Relaxed point defects in TiSi2 (Cmcm)

Each is one defect in a periodic cell, named by the atoms that it adds and removes. Nearby atoms may have rearranged, and its site needn't be the most stable one. Unless it was free, the lattice is the bulk crystal's, which may come from another functional.

One interstitial N atom (NSi48Ti24), relaxed in r2SCAN with the lattice free:
73
Lattice="-10.5656 0 0 5.2828 6.7845 -7.1815 -5.2828 -6.7845 -7.1815" pbc="T T T"
Si -8.809 -0.821 -13.481
Si -5.271 -0.821 -13.481
Si -1.757 -0.773 -13.447
Ti -7.04 -1.418 -11.688
Si -8.836 0.76 -11.725
Si -5.244 0.76 -11.725
Ti -10.556 -1.394 -11.647
Ti -3.524 -1.394 -11.647
Si -1.757 0.796 -11.649
Ti -7.04 1.358 -10.124
Si -10.554 -3.395 -9.863
Si -7.04 -3.399 -9.877
Si -3.526 -3.395 -9.863
Si -1.757 -0.783 -9.873
Si -8.778 -0.749 -9.856
Si -5.302 -0.749 -9.856
Ti -3.556 1.403 -9.858
Ti 0.042 1.403 -9.858
Si -5.258 3.426 -9.947
Si -1.757 3.391 -9.875
Si 1.744 3.426 -9.947
Si -12.323 -3.388 -8.085
Si -8.804 -3.408 -8.085
Si -5.276 -3.408 -8.085
Ti -7.04 -1.454 -8.085
Ti -10.571 -1.419 -8.085
Ti -3.509 -1.419 -8.085
Si -8.647 0.831 -8.085
Si -5.433 0.831 -8.085
Si -1.757 0.784 -8.085
N -7.04 1.793 -8.085
Si -3.526 3.379 -8.085
Si 0.011 3.379 -8.085
Si -7.04 3.543 -8.085
Ti -5.287 5.353 -8.085
Ti -1.757 5.376 -8.085
Ti 1.772 5.353 -8.085
Ti -12.323 -5.386 -6.309
Ti -8.788 -5.4 -6.3
Ti -5.292 -5.4 -6.3
Si -10.554 -3.395 -6.308
Si -7.04 -3.399 -6.293
Si -3.526 -3.395 -6.308
Si -1.757 -0.783 -6.298
Si -8.778 -0.749 -6.314
Si -5.302 -0.749 -6.314
Ti -3.556 1.403 -6.313
Ti 0.042 1.403 -6.313
Si -1.757 3.391 -6.295
Si -5.258 3.426 -6.223
Si 1.744 3.426 -6.223
Ti -7.04 1.358 -6.046
Si -12.323 -3.368 -4.534
Si -8.795 -3.405 -4.505
Si -5.285 -3.405 -4.505
Ti -10.556 -1.394 -4.523
Ti -7.04 -1.418 -4.482
Ti -3.524 -1.394 -4.523
Si -1.757 0.796 -4.522
Si -7.04 3.416 -4.455
Si -3.512 3.379 -4.484
Si -0.002 3.379 -4.484
Si -8.836 0.76 -4.445
Si -5.244 0.76 -4.445
Si -8.809 -0.821 -2.69
Si -5.271 -0.821 -2.69
Si -1.757 -0.773 -2.723
Ti -7.04 1.399 -2.68
Ti -3.505 1.385 -2.689
Ti -0.009 1.385 -2.689
Si -8.811 0.775 -0.904
Si -5.269 0.775 -0.904
Si -1.757 0.782 -0.904
